Relaxed surfaces of CaNi2As2 (I4/mmm)

Miller indices refer to the conventional cell with roughly a = 4.0 Å, c = 10.0 Å. A slab's termination, or an adsorbate's site, needn't be the most stable one. Unless it was free, the lattice is the bulk crystal's, which may come from another functional.

A (103) slab (8 As, 4 Ca and 8 Ni atoms), relaxed in r2SCAN:
20
Lattice="4.0552 0 0 -2.0276 7.8536 0 0 0 23.9978" pbc="T T F"
As 0 6.907 7.817
Ni 2.028 1.347 7.977
As 0 2.326 8.152
Ca 2.028 4.666 8.188
Ni 2.028 7.805 8.644
Ni 0 6.225 10.062
As 0 3.915 10.405
Ca 2.028 1.538 10.749
As 2.028 6.985 10.891
Ni 2.028 4.659 11.357
Ni 0 3.198 12.641
As 0 0.872 13.106
Ca 0 6.319 13.249
As 2.028 3.942 13.592
Ni 2.028 1.631 13.935
Ni 0 0.051 15.354
Ca 0 3.19 15.81
As 2.028 5.53 15.846
Ni 0 6.51 16.021
As 2.028 0.949 16.18

A (103) slab with F added as an adsorbate (16 As, 8 Ca, 1 F and 16 Ni atoms), relaxed in r2SCAN with the first 20 atoms held:
41
Lattice="8.1104 0 0 -2.0276 7.8536 0 0 0 23.9978" pbc="T T F"
As 0 6.907 6.567
As 4.055 6.907 6.567
Ni 2.028 1.347 6.727
Ni 6.083 1.347 6.727
As 0 2.326 6.902
As 4.055 2.326 6.902
Ca 2.028 4.666 6.938
Ca 6.083 4.666 6.938
Ni 2.028 7.805 7.394
Ni 6.083 7.805 7.394
Ni 0 6.225 8.812
Ni 4.055 6.225 8.812
As 0 3.915 9.155
As 4.055 3.915 9.155
Ca 2.028 1.538 9.499
Ca 6.083 1.538 9.499
As 2.028 6.985 9.641
As 6.083 6.985 9.641
Ni 2.028 4.659 10.107
Ni 6.083 4.659 10.107
Ni -0.049 3.196 11.42
Ni 4.018 3.218 11.403
As 4.193 0.893 11.825
As 0.104 0.862 11.888
Ca -0.016 6.337 11.951
Ca 4.052 6.325 11.994
As 1.991 3.983 12.344
As 6.044 3.953 12.381
Ni 2.199 1.709 12.592
Ni 6.242 1.682 12.727
Ni 3.937 0.034 14.016
Ni 5.871 7.768 14.081
As 1.911 5.605 14.404
As 5.904 5.413 14.612
As 1.855 0.712 14.66
Ni -0.166 6.34 14.712
Ni 3.912 6.479 14.803
As 5.942 0.929 14.917
Ca 0.094 3.134 14.865
Ca 3.759 3.149 14.9
F 1.924 3.198 16.079

A (103) slab (16 As, 8 Ca and 16 Ni atoms), relaxed in r2SCAN with the first 20 atoms held:
40
Lattice="8.1104 0 0 -2.0276 7.8536 0 0 0 23.9978" pbc="T T F"
As 0 6.907 6.567
As 4.055 6.907 6.567
Ni 2.028 1.347 6.727
Ni 6.083 1.347 6.727
As 0 2.326 6.902
As 4.055 2.326 6.902
Ca 2.028 4.666 6.938
Ca 6.083 4.666 6.938
Ni 2.028 7.805 7.394
Ni 6.083 7.805 7.394
Ni 0 6.225 8.812
Ni 4.055 6.225 8.812
As 0 3.915 9.155
As 4.055 3.915 9.155
Ca 2.028 1.538 9.499
Ca 6.083 1.538 9.499
As 2.028 6.985 9.641
As 6.083 6.985 9.641
Ni 2.028 4.659 10.107
Ni 6.083 4.659 10.107
Ni -0.01 3.2 11.396
Ni 4.047 3.201 11.398
As 0.018 0.869 11.871
As 4.074 0.873 11.874
Ca 0.005 6.339 12.004
Ca 4.054 6.338 12.004
As 2.022 3.961 12.346
As 6.077 3.963 12.347
Ni 2.052 1.661 12.664
Ni 6.11 1.665 12.662
Ni 4.039 0.04 14.119
Ni 8.096 0.04 14.114
Ca -0.007 3.177 14.554
Ca 4.052 3.181 14.556
As 2.015 5.53 14.594
As 6.071 5.527 14.596
Ni -0.014 6.498 14.779
Ni 4.043 6.498 14.78
As 2.014 0.946 14.909
As 6.066 0.946 14.904
